Relaxed surfaces of Th2MnN4 (I4/mmm)

Miller indices refer to the conventional cell with roughly a = 3.7 Å, c = 12.6 Å. A slab's termination, or an adsorbate's site, needn't be the most stable one. Unless it was free, the lattice is the bulk crystal's, which may come from another functional.

A (001) slab (4 Mn, 16 N and 8 Th atoms), relaxed in PBEsol:
28
Lattice="5.31 0 0 0 5.3149 0 0 0 26.0909" pbc="T T F"
N 2.52 2.557 7.779
N 0.146 5.215 7.779
Th 2.607 0.097 8.102
Th 0.055 2.755 8.103
N 4.192 1.527 9.77
Mn 2.664 2.644 9.815
N 3.782 4.185 9.769
Mn 0 5.302 9.815
N 1.524 1.129 9.912
N 1.139 3.786 9.912
Th 5.299 2.596 11.662
Th 2.676 5.254 11.662
N 2.745 2.649 12.027
N 5.227 5.307 12.026
N 0.093 2.65 14.036
N 2.575 5.306 14.035
Th 2.644 2.597 14.4
Th 0.021 5.254 14.399
N 4.18 1.129 16.149
N 3.796 3.787 16.149
Mn 0.01 2.644 16.246
Mn 2.656 5.301 16.247
N 1.538 1.527 16.292
N 1.128 4.185 16.292
Th 5.265 0.097 17.959
Th 2.713 2.755 17.96
N 5.174 2.558 18.282
N 2.8 5.214 18.282

A (114) slab (6 Mn, 24 N and 12 Th atoms), relaxed in PBEsol:
42
Lattice="5.3149 0 0 -2.6575 8.1732 0 0 0 27.73" pbc="T T F"
N -0.054 0.721 7.54
Th -0.199 2.943 8.121
N 2.853 3.052 8.515
Mn 2.592 8.157 9.006
N -0.037 4.638 9.553
N -1.398 7.257 9.681
N 1.261 7.269 9.681
Th 2.601 5.009 9.794
Th 2.584 1.239 10.036
N -0.082 1.556 10.123
Mn -0.062 6.396 10.653
N 2.56 3.08 11.503
Th -0.064 3.393 11.772
N -1.398 5.572 11.788
N 1.258 5.585 11.802
Th 2.587 7.702 12.042
N -0.069 8.072 12.19
Mn 2.583 4.701 12.848
N -0.064 1.358 13.523
Th 2.585 1.657 13.783
N 1.256 3.866 13.869
N 3.913 3.856 13.857
Th -0.072 6.065 13.943
N 2.593 6.364 14.203
Mn -0.075 3.021 14.878
N -0.069 7.823 15.536
Th 5.245 0.02 15.684
N 1.26 2.149 15.938
N 3.916 2.137 15.924
Th 2.594 4.329 15.954
N -0.097 4.642 16.223
Mn 2.595 1.326 17.073
N 2.576 6.166 17.603
Th -0.073 6.483 17.69
Th -0.056 2.713 17.932
N 1.26 0.465 18.045
N 3.918 0.453 18.044
N 2.62 3.084 18.172
Mn 2.592 7.738 18.72
N 0.196 4.67 19.211
Th 2.459 4.779 19.605
N 2.604 7 20.186

A (103) slab (8 Mn, 32 N and 16 Th atoms, net moment 3.8 μB), relaxed in PBEsol:
56
Lattice="7.513 0 0 1.8731 8.3877 0 0 0 26.7505" pbc="T T F"
N 2.017 7.036 7.866
N 3.763 1.268 8.359
N 7.525 1.401 8.396
Th 1.847 0.1 8.916
Th 5.689 0.126 8.921
N 3.868 5.872 9.099
N 7.46 5.907 9.134
Mn 1.798 6.066 9.149
Mn 5.629 5.908 9.444
Th 3.755 3.189 9.532
Th 7.557 3.256 9.553
N 5.649 4.462 10.468
N 1.921 4.562 10.469
N 5.629 1.745 10.616
N 1.902 1.773 10.614
N 1.848 7.37 10.67
N 5.607 7.363 10.679
Th 3.703 5.899 11.764
Th 7.547 5.892 11.777
Mn 1.892 3.331 11.975
N 3.765 3.346 11.994
N 7.527 3.347 11.985
Mn 5.641 3.355 11.982
Th 3.755 0.779 12.22
Th 7.506 0.789 12.215
N 1.877 2.072 13.37
N 5.643 2.086 13.38
N 1.87 4.947 13.372
N 5.653 4.934 13.369
N 3.74 7.612 13.381
N 7.523 7.598 13.379
Th 3.765 3.378 14.53
Th 7.527 3.369 14.535
Mn 1.879 0.803 14.768
N 3.754 0.812 14.756
Mn 5.628 0.827 14.775
N 7.505 0.811 14.766
Th 5.69 6.647 14.987
Th 1.846 6.654 14.973
N 1.891 2.413 16.134
N 5.617 2.385 16.136
N 3.786 5.182 16.071
N 7.545 5.175 16.08
N 7.472 7.984 16.282
N 3.744 8.083 16.283
Th 7.476 0.902 17.198
Th 3.765 0.968 17.219
Mn 3.764 6.637 17.306
Mn 7.595 6.479 17.602
N 1.933 6.638 17.616
N 5.525 6.674 17.652
Th 1.831 4.032 17.83
Th 5.673 4.058 17.834
N 7.508 2.757 18.354
N 3.757 2.89 18.392
N 7.376 5.509 18.884

A (101) slab (6 Mn, 24 N and 12 Th atoms), relaxed in PBEsol with the first 14 atoms held:
42
Lattice="6.7577 0 0 2.0901 7.2164 0 0 0 25.7913" pbc="T T F"
Mn 4.668 0.598 11.406
N 5.19 2.402 11.406
Mn 5.713 4.206 11.406
N 6.235 6.01 11.406
N 6.625 0.031 12.022
N 7.67 3.639 12.022
Th 3.074 3.013 12.702
Th 4.119 6.622 12.702
N 4.145 0.748 13.204
N 5.19 4.356 13.204
Th 6.261 2.09 13.705
Th 7.306 5.699 13.705
N 1.665 1.464 14.386
N 2.71 5.072 14.386
N 6.298 2.092 7.758
N 7.343 5.7 7.758
Mn 6.027 0.199 7.951
Mn 7.072 3.807 7.951
N 1.899 3.358 8.777
N 2.944 6.966 8.777
Th 4.126 2.714 9.204
Th 5.171 6.323 9.204
N 5.026 0.498 9.442
N 6.071 4.106 9.442
Th 0.591 1.779 10.141
Th 1.636 5.387 10.141
N 2.766 1.147 10.751
N 3.811 4.756 10.751
Mn 3.574 0.912 15.028
N 4.108 2.713 14.997
Mn 4.619 4.52 15.028
N 5.153 6.321 14.997
N 5.535 0.346 15.509
N 6.58 3.954 15.509
Th 1.949 3.337 16.395
Th 2.995 6.945 16.395
N 3.265 0.999 16.942
N 4.31 4.607 16.942
Th 5.224 2.388 17.096
Th 6.269 5.996 17.096
N 0.524 1.795 17.416
N 1.569 5.403 17.416
